Relaxed structures from a DFT study of a 5-layer stack of WSe2 in AbA BcB CbC BcB CbC stacking; sites lettered from the bottom, anions in capitals

They can include metastable forms, forms that only their symmetry keeps from distorting, and reference structures, such as a clean host or a free molecule. Many lattices were held, and may come from another functional.

A free-standing sheet (10 Se and 5 W atoms), relaxed in r2SCAN+rVV10:
15
Lattice="2.8606 -1.6516 0 2.8606 1.6516 0 0 0 44" pbc="T T F"
Se 0 0 7.122
W 1.907 0 8.789
Se 0 0 10.457
Se 1.907 0 13.738
W 3.814 0 15.405
Se 1.907 0 17.074
Se 3.814 0 20.334
W 1.907 0 22.002
Se 3.814 0 23.67
Se 1.907 0 26.931
W 3.814 0 28.599
Se 1.907 0 30.268
Se 3.814 0 33.535
W 1.907 0 35.204
Se 3.814 0 36.871

A free-standing sheet (10 Se and 5 W atoms), relaxed in rev-vdW-DF2:
15
Lattice="2.857 -1.6495 0 2.857 1.6495 0 0 0 44" pbc="T T F"
Se 0 0 7.198
W 1.905 0 8.883
Se 0 0 10.572
Se 1.905 0 13.758
W 3.809 0 15.445
Se 1.905 0 17.134
Se 3.809 0 20.312
W 1.905 0 22.001
Se 3.809 0 23.69
Se 1.905 0 26.869
W 3.809 0 28.557
Se 1.905 0 30.246
Se 3.809 0 33.424
W 1.905 0 35.113
Se 3.809 0 36.799

A free-standing sheet (10 Se and 5 W atoms), relaxed in optB86b-vdW:
15
Lattice="2.855 -1.6483 0 2.855 1.6483 0 0 0 44" pbc="T T F"
Se 0 0 7.172
W 1.903 0 8.859
Se 0 0 10.548
Se 1.903 0 13.746
W 3.807 0 15.434
Se 1.903 0 17.124
Se 3.807 0 20.312
W 1.903 0 22.001
Se 3.807 0 23.69
Se 1.903 0 26.88
W 3.807 0 28.569
Se 1.903 0 30.258
Se 3.807 0 33.447
W 1.903 0 35.136
Se 3.807 0 36.823

A free-standing sheet (10 Se and 5 W atoms), relaxed in LDA:
15
Lattice="2.8167 -1.6262 0 2.8167 1.6262 0 0 0 44" pbc="T T F"
Se 0 0 7.484
W 1.878 0 9.154
Se 0 0 10.828
Se 1.878 0 13.909
W 3.756 0 15.581
Se 1.878 0 17.255
Se 3.756 0 20.329
W 1.878 0 22.002
Se 3.756 0 23.676
Se 1.878 0 26.751
W 3.756 0 28.424
Se 1.878 0 30.098
Se 3.756 0 33.164
W 1.878 0 34.838
Se 3.756 0 36.508
